Relaxed point defects in W11Cu21Se4S40 (P1)

Each is one defect in a periodic cell, named by the atoms that it adds and removes. Nearby atoms may have rearranged, and its site needn't be the most stable one. Unless it was free, the lattice is the bulk crystal's, which may come from another functional.

One Cu vacancy (Cu20S40Se4W11), relaxed in r2SCAN:
75
Lattice="10.0966 -0.0011 -0.0045 4.4836 9.0475 0.0049 14.6924 15.4006 18.9066" pbc="T T T"
S 10.324 7.948 0.054
Se 6.6 8.805 0.846
S 9.379 4.384 0.939
W 12.41 7.734 0.856
Cu 10.217 6.35 1.723
S 13.088 9.641 1.704
Cu 2.915 1.808 1.76
S 5.961 5.196 1.809
W 8.014 4.982 2.549
S 12.394 6.188 2.487
S 9.503 10.675 2.697
S 8.722 6.942 3.393
Cu 13.102 8.167 3.445
Cu 5.843 3.641 3.473
S 16.17 11.559 3.52
S 8.036 3.443 4.188
W 8.138 11.323 4.334
S 15.212 7.948 4.389
Cu 8.758 5.425 5.133
S 4.362 4.224 5.155
S 11.782 8.844 5.219
Cu 16.043 9.955 5.174
W 13.848 8.604 6.024
S 8.124 9.782 5.951
S 10.857 5.222 6.083
S 14.56 10.555 6.846
S 7.416 6.096 6.897
Cu 11.666 7.239 6.872
Cu 8.864 11.756 6.901
S 13.841 7.072 7.649
W 13.964 14.92 7.717
S 10.966 11.533 7.832
S 10.173 7.831 8.533
Cu 14.589 9.047 8.597
Cu 11.784 13.558 8.582
S 17.63 12.45 8.65
S 13.962 13.392 9.346
S 16.689 8.835 9.544
W 9.601 12.21 9.462
Cu 17.508 10.858 10.32
S 20.413 14.165 10.26
Cu 14.692 15.371 10.288
S 13.254 9.745 10.35
S 9.585 10.689 11.096
W 15.316 9.506 11.172
S 16.796 15.171 11.233
S 16.025 11.457 11.988
Cu 20.434 12.668 12.021
S 13.347 16.059 12.039
Cu 17.608 17.195 12.019
S 19.778 17.032 12.808
W 15.413 15.837 12.855
S 12.427 12.443 12.983
Cu 13.232 14.479 13.729
S 16.108 17.795 13.666
S 19.089 13.377 13.755
Cu 20.523 19.008 13.758
S 15.401 14.321 14.489
W 21.143 13.129 14.596
S 22.622 18.794 14.706
S 21.857 15.081 15.403
Cu 16.105 16.306 15.434
Cu 23.421 20.842 15.437
S 19.18 19.72 15.494
S 25.579 20.671 16.242
W 21.251 19.501 16.341
Se 18.307 15.984 16.37
S 21.965 21.434 17.088
Se 24.777 17.004 17.212
Cu 19.066 18.129 17.166
Cu 26.335 22.637 17.196
S 21.19 18.017 17.957
W 16.825 16.745 18.059
S 18.316 22.479 18.133
Se 17.538 18.848 18.891
